Relaxed structures: P3121 GaAsO4(0001) on P63/mmc WSe2(0001)

4 cells of GaAsO4(0001) on 9 of WSe2(0001), with [2-1-10] along [11-20]; the film is strained by +0.5% and +0.5% in the plane and +0.7% along its normal. The learned potential PET-MAD placed the film on the substrate, for up to three pairs of terminations. DFT then relaxed up to 6 Å on each side of the interface, with the rest of the substrate held and the rest of the film rigid, and the same atoms of each slab alone.

The interface (20 As, 20 Ga, 80 O, 72 Se and 36 W atoms), relaxed in r2SCAN+rVV10:
228
Lattice="9.8979 0 0 -4.949 8.5719 0 0 0 57.6" pbc="T T F"
Se 1.656 0.946 6.955
Se 4.955 0.946 6.955
Se 8.255 0.946 6.955
Se 0.006 3.803 6.955
Se 3.306 3.803 6.955
Se 6.605 3.803 6.955
Se -1.643 6.66 6.955
Se 1.656 6.66 6.955
Se 4.955 6.66 6.955
W 0.004 1.898 8.618
W 3.303 1.898 8.618
W 6.602 1.898 8.618
W -1.646 4.755 8.618
W 1.653 4.755 8.618
W 4.953 4.755 8.618
W -3.296 7.613 8.618
W 0.004 7.613 8.618
W 3.303 7.613 8.618
Se 1.654 0.945 10.279
Se 4.953 0.945 10.279
Se 8.252 0.945 10.279
Se 0.004 3.802 10.279
Se 3.303 3.802 10.279
Se 6.603 3.802 10.279
Se -1.646 6.66 10.279
Se 1.653 6.66 10.279
Se 4.953 6.66 10.279
Se 0 1.905 13.595
Se 3.299 1.905 13.595
Se 6.599 1.905 13.595
Se -1.65 4.762 13.595
Se 1.65 4.762 13.595
Se 4.949 4.762 13.595
Se -3.299 7.619 13.595
Se 0 7.619 13.595
Se 3.299 7.619 13.595
W 1.65 0.952 15.261
W 4.949 0.952 15.261
W 8.248 0.952 15.261
W 0 3.81 15.261
W 3.299 3.81 15.261
W 6.599 3.81 15.261
W -1.65 6.667 15.261
W 1.65 6.667 15.261
W 4.949 6.667 15.261
Se 0 1.905 16.927
Se 3.299 1.905 16.927
Se 6.599 1.905 16.927
Se -1.65 4.762 16.927
Se 1.65 4.762 16.927
Se 4.949 4.762 16.927
Se -3.299 7.619 16.927
Se 0 7.619 16.927
Se 3.299 7.619 16.927
Se 1.65 0.952 20.137
Se 4.949 0.952 20.137
Se 8.248 0.952 20.137
Se 0 3.81 20.137
Se 3.299 3.81 20.137
Se 6.599 3.81 20.137
Se -1.65 6.667 20.137
Se 1.65 6.667 20.137
Se 4.949 6.667 20.137
W 0 1.905 21.803
W 3.299 1.905 21.803
W 6.599 1.905 21.803
W -1.65 4.762 21.803
W 1.65 4.762 21.803
W 4.949 4.762 21.803
W -3.299 7.619 21.803
W 0 7.619 21.803
W 3.299 7.619 21.803
Se 1.65 0.952 23.469
Se 4.949 0.952 23.469
Se 8.248 0.952 23.469
Se 0 3.81 23.469
Se 3.299 3.81 23.469
Se 6.599 3.81 23.469
Se -1.65 6.667 23.469
Se 1.65 6.667 23.469
Se 4.949 6.667 23.469
Se -1.621 2.876 26.748
Se 0.021 0.016 26.761
Se 3.313 0.026 26.771
Se 6.611 0.016 26.75
Se 1.672 2.891 26.785
Se 4.948 2.889 26.763
Se -3.288 5.723 26.778
Se 0.027 5.731 26.78
Se 3.31 5.73 26.809
W 0.02 1.919 28.427
W 3.317 1.928 28.446
W 6.611 1.93 28.4
W -1.625 4.768 28.428
W -3.283 7.638 28.432
W 0.016 7.647 28.432
W 3.313 7.665 28.434
W 1.654 4.781 28.471
W 4.971 4.766 28.458
Se 0.023 0.025 30.095
Se 3.312 0.017 30.102
Se 6.609 0.061 30.075
Se -1.64 2.852 30.077
Se 1.656 2.862 30.12
Se 4.984 2.854 30.107
Se -3.259 5.722 30.088
Se -0.01 5.749 30.109
Se 3.321 5.772 30.11
O 1.74 7.129 32.588
O 3.685 4.035 32.658
O -1.378 4.318 32.665
O -3.263 7.367 32.66
Ga 2.946 5.805 32.923
O 4.678 0.432 33.03
Ga -2.094 6.051 33.108
O 9.437 0.512 33.295
As 0.64 7.848 33.692
As -4.449 7.893 33.803
O 1.766 4.773 34.04
As 2.909 3.495 34.096
As -2.107 3.653 34.084
O 6.64 4.933 34.13
O 4.39 6.465 34.148
O 2.221 1.98 34.24
O 7.095 2.141 34.199
O -0.533 6.546 34.206
O 1.517 8.048 35.142
O -0.96 3.775 35.321
O -3.538 7.977 35.254
O 4.02 3.706 35.358
Ga 7.208 1.06 35.729
Ga 4.779 5.349 35.691
Ga -0.17 5.388 35.707
Ga 2.242 0.964 35.807
O 3.96 0.808 36.399
O 8.905 0.854 36.378
O 1.399 5.059 36.515
O 6.322 5.022 36.57
O -1.135 6.18 37.094
O 3.817 6.159 37.086
O 1.393 1.819 37.197
O 6.335 1.817 37.17
As -0.196 1.581 37.688
As 4.753 1.581 37.688
As -2.67 5.867 37.688
As 2.279 5.867 37.688
O -0.889 3.058 38.091
O 4.06 3.058 38.091
O -3.363 7.344 38.091
O 1.586 7.344 38.091
O -0.343 0.613 39.065
O 4.606 0.613 39.065
O -2.818 4.899 39.065
O 2.131 4.899 39.065
Ga -1.793 3.492 39.624
Ga 3.156 3.492 39.624
Ga -4.268 7.778 39.624
Ga 0.681 7.778 39.624
O 2.071 2.116 40.155
O 7.02 2.116 40.155
O -0.403 6.402 40.155
O 4.546 6.402 40.155
O -0.73 3.903 41.07
O 4.219 3.903 41.07
O -3.204 8.189 41.07
O 1.745 8.189 41.07
As 2.284 1.148 41.522
As 7.233 1.148 41.522
As -0.191 5.434 41.522
As 4.758 5.434 41.522
O 3.913 1.015 41.92
O 8.862 1.015 41.92
O 1.438 5.301 41.92
O 6.387 5.301 41.92
O 1.524 1.756 42.902
O 6.473 1.756 42.902
O -0.95 6.042 42.902
O 3.998 6.042 42.902
Ga -0.209 1.573 43.457
Ga 4.74 1.573 43.457
Ga -2.683 5.859 43.457
Ga 2.266 5.859 43.457
O -0.858 3.2 43.987
O 4.091 3.2 43.987
O -3.332 7.486 43.987
O 1.617 7.486 43.987
O 4.567 0.45 44.905
O 9.516 0.45 44.905
O 2.093 4.736 44.905
O 7.042 4.736 44.905
As -1.801 3.502 45.354
As 3.148 3.502 45.354
As -4.276 7.788 45.354
As 0.673 7.788 45.354
O 4.625 6.482 45.75
O 2.212 2.192 45.845
O 7.118 2.194 45.758
O -0.268 6.475 45.852
O -0.843 3.779 46.702
O 4.094 3.901 46.687
O -3.327 8.04 46.718
O 1.633 8.2 46.684
Ga 2.376 1.014 47.269
Ga 7.207 1.25 47.328
Ga -0.103 5.314 47.261
Ga 4.725 5.519 47.311
O 4.104 0.741 47.877
O 8.922 1.16 47.919
O 6.46 5.468 47.865
O 1.586 4.97 47.953
O 6.244 2.246 48.57
O 3.754 6.492 48.566
O 1.55 1.708 48.754
O -0.9 5.926 48.801
As 4.699 1.901 49.113
As 2.225 6.16 49.141
O 3.727 3.242 49.304
As -2.694 5.952 49.337
O 1.26 7.523 49.304
Ga -0.632 7.814 49.344
As -0.196 1.549 49.389
Ga 1.8 3.505 49.409
O -2.513 7.663 49.448
O -0.068 3.241 49.731
O 4.602 0.793 50.385
O 2.137 5.063 50.422
O 9.501 0.48 50.571
O 6.891 5.059 50.617

The strained slab of P3121 GaAsO4(0001) alone (20 As, 20 Ga and 80 O atoms), relaxed in r2SCAN+rVV10:
120
Lattice="9.8979 0 0 -4.949 8.5719 0 0 0 32" pbc="T T F"
O -3.426 7.378 6.963
O 1.523 7.378 6.964
O -1.621 4.463 7.062
O 3.328 4.463 7.063
O 4.404 0.644 7.611
O 9.354 0.645 7.61
Ga -2.238 6.187 7.616
Ga 2.712 6.187 7.617
As -4.511 8.054 8.129
As 0.437 8.054 8.13
As 2.703 3.769 8.512
As 7.651 3.769 8.512
O 1.545 5.063 8.647
O 6.494 5.063 8.647
O -0.661 6.684 8.625
O 4.289 6.684 8.625
O 2.021 2.255 8.654
O 6.97 2.255 8.654
O -3.512 8.153 9.52
O 1.437 8.153 9.521
O -1.039 3.875 9.686
O 3.91 3.875 9.686
Ga -0.158 5.451 10.068
Ga 4.792 5.451 10.069
Ga 2.221 1.141 10.158
Ga 7.169 1.14 10.158
O 3.923 0.924 10.787
O 8.872 0.924 10.787
O 1.271 5.039 11.081
O 6.221 5.039 11.081
O -1.204 6.236 11.443
O 3.745 6.236 11.443
O 1.361 1.855 11.62
O 6.31 1.855 11.619
As -0.227 1.629 12.118
As 4.722 1.629 12.118
As -2.701 5.915 12.118
As 2.248 5.915 12.118
O -0.92 3.106 12.521
O 4.029 3.106 12.521
O -3.394 7.392 12.521
O 1.555 7.392 12.521
O -0.374 0.661 13.495
O 4.575 0.661 13.495
O -2.849 4.947 13.495
O 2.1 4.947 13.495
Ga -1.824 3.54 14.055
Ga 3.125 3.54 14.055
Ga -4.299 7.826 14.055
Ga 0.65 7.826 14.055
O 2.04 2.164 14.585
O 6.989 2.164 14.585
O -0.435 6.45 14.585
O 4.514 6.45 14.585
O -0.761 3.951 15.5
O 4.188 3.951 15.5
O -3.235 8.237 15.5
O 1.714 8.237 15.5
As 2.253 1.196 15.953
As 7.202 1.196 15.953
As -0.222 5.481 15.953
As 4.727 5.481 15.953
O 3.882 1.063 16.35
O 8.831 1.063 16.35
O 1.407 5.349 16.35
O 6.356 5.349 16.35
O 1.493 1.804 17.332
O 6.442 1.804 17.332
O -0.982 6.09 17.332
O 3.967 6.09 17.332
Ga -0.24 1.621 17.887
Ga 4.709 1.621 17.887
Ga -2.714 5.907 17.887
Ga 2.235 5.907 17.887
O -0.889 3.248 18.417
O 4.06 3.248 18.417
O -3.363 7.534 18.417
O 1.586 7.534 18.417
O 4.536 0.497 19.336
O 9.485 0.497 19.336
O 2.062 4.784 19.336
O 7.011 4.784 19.336
As -1.832 3.55 19.784
As 3.117 3.55 19.784
As -4.307 7.836 19.784
As 0.642 7.836 19.784
O 7.087 2.242 20.188
O 4.594 6.53 20.18
O 2.181 2.24 20.275
O -0.299 6.523 20.283
O -0.874 3.827 21.132
O 4.063 3.949 21.118
O -3.358 8.088 21.148
O 1.601 8.248 21.114
Ga 2.345 1.062 21.699
Ga -0.134 5.362 21.691
Ga 4.694 5.567 21.741
Ga 7.175 1.298 21.758
O 4.072 0.789 22.307
O 8.891 1.208 22.349
O 6.429 5.516 22.295
O 1.555 5.018 22.384
O 6.213 2.294 23
O 3.723 6.54 22.997
O 1.519 1.756 23.184
O -0.931 5.974 23.232
As 4.668 1.948 23.543
As 2.193 6.208 23.572
O 3.696 3.29 23.734
O 1.229 7.571 23.735
As -0.227 1.597 23.82
Ga 1.769 3.553 23.84
As -2.725 6 23.767
Ga -0.664 7.862 23.775
O -2.544 7.711 23.878
O -0.099 3.289 24.161
O 4.571 0.841 24.815
O 2.106 5.111 24.852
O 9.47 0.528 25.001
O 6.86 5.106 25.047
